Relaxed point defects in WNb11B12 (Amm2)

Each is one defect in a periodic cell, named by the atoms that it adds and removes. Nearby atoms may have rearranged, and its site needn't be the most stable one. Unless it was free, the lattice is the bulk crystal's, which may come from another functional.

One interstitial O atom (B12Nb11OW), relaxed in r2SCAN with the lattice free:
25
Lattice="6.3227 0 0 12.6453 4.931 4.4764 12.6453 -4.9331 4.4786" pbc="T T T"
W 6.324 0.028 1.308
Nb 9.485 0.017 1.313
O 12.647 3.27 2.978
Nb 11.051 -1.675 3.142
Nb 14.242 -1.675 3.142
Nb 11.053 1.635 3.178
Nb 14.24 1.635 3.178
B 12.647 -3.36 3.9
B 15.808 -3.316 3.947
B 12.647 0.001 3.86
B 15.808 -0.038 3.933
B 15.808 3.259 4.018
B 12.647 3.272 4.392
B 14.23 -3.342 4.944
B 17.386 -3.342 4.944
B 14.239 -0.018 4.921
B 17.377 -0.018 4.921
B 17.345 3.268 5.113
B 20.594 3.268 5.113
Nb 18.969 -1.672 5.478
Nb 22.131 -1.675 5.726
Nb 18.969 1.565 5.799
Nb 22.131 1.569 5.779
Nb 23.693 -0.059 7.665
Nb 26.891 -0.059 7.665
